Relaxed structures: GaAs0.625P0.375/Al0.1875Ga0.8125As0.75P0.25 on GaAs(001)

Each layer is strained to the substrate's lattice, and an alloy is one quasirandom cell.

A superlattice of the two layers (Al5As35Ga43P13), relaxed in r2SCAN:
96
Lattice="7.9917 0 0 0 7.9917 0 0 0 33.1341" pbc="T T T"
Ga 3.995 0.041 0.647
Ga 4.006 3.952 0.619
Ga 7.983 4.004 0.671
Ga 0.002 7.981 0.701
As 2.015 3.996 2.041
As 5.978 3.996 2.058
As 2.015 7.99 2.083
As 5.977 7.99 2.082
Ga 2.001 2.012 3.461
Ga 5.99 2.008 3.465
Ga 2.053 5.978 3.479
Ga 5.94 5.982 3.484
As 0.001 5.975 4.839
P 3.995 5.973 4.846
As 0.001 2.018 4.862
As 3.995 2.016 4.866
Ga 3.995 7.935 6.174
Ga 0.001 7.986 6.219
Ga 0 4.004 6.293
Ga 3.996 4.05 6.252
P 2.011 4.014 7.59
P 5.981 4.014 7.589
As 2.013 7.976 7.595
As 5.979 7.976 7.594
Ga 2.049 2.049 8.923
Ga 5.942 2.05 8.924
Ga 2.001 5.944 8.971
Ga 5.991 5.944 8.972
As 0.001 2.016 10.283
P 3.995 2.02 10.281
P 0.001 5.973 10.279
P 3.995 5.974 10.282
Ga 3.993 4 11.615
Ga 0 7.936 11.616
Ga 3.996 7.99 11.569
Ga 0.004 4.049 11.658
As 2.013 4.016 13.048
As 5.98 4.015 13.032
As 2.013 7.974 13.001
As 5.979 7.975 13.002
Ga 1.998 1.983 14.4
Ga 5.994 1.993 14.39
Ga 2.054 6.013 14.463
Ga 5.939 6.001 14.452
As 4.001 1.988 15.798
As 7.987 1.985 15.802
P 4.002 6.011 15.821
As 7.987 6.009 15.817
Ga 3.995 4.04 17.146
Ga 7.949 0.006 17.24
Ga 0.002 3.993 17.195
Ga 4.035 7.956 17.193
As 2.014 0.007 18.592
P 5.975 0.005 18.57
As 2.016 3.99 18.588
As 5.977 3.993 18.568
Al 5.94 1.956 19.943
Ga 5.989 6.039 19.909
Al 2.056 1.997 20.015
Ga 2.002 5.995 19.977
As 7.969 1.991 21.323
As 4.021 5.999 21.349
As 7.965 6.001 21.341
P 4.024 1.991 21.351
Ga 4.046 0.039 22.72
Ga 7.941 0.004 22.746
Ga 4.052 3.954 22.712
Ga 7.934 3.991 22.732
As 2.003 0.008 24.086
P 5.988 0.007 24.09
As 2.001 3.988 24.085
P 5.989 3.987 24.089
Ga 5.994 1.998 25.413
Ga 5.988 5.992 25.399
Al 1.997 1.992 25.492
Ga 2.002 5.999 25.479
As 4.019 1.99 26.852
As 7.968 1.989 26.854
As 4.02 6 26.851
As 7.966 6 26.852
Ga 4.012 3.997 28.24
Ga 7.977 3.991 28.247
Ga 7.934 0.003 28.281
Ga 4.052 7.989 28.271
As 2.003 0.012 29.63
As 2.003 3.981 29.637
P 5.987 0.01 29.653
As 5.989 3.985 29.664
Al 5.955 1.949 31.041
Ga 2 5.997 31.01
Ga 5.992 6.042 30.988
Al 2.039 1.99 31.067
P 4.003 1.984 32.402
As 7.986 1.985 32.419
As 4.001 6.004 32.402
As 7.986 6.005 32.404
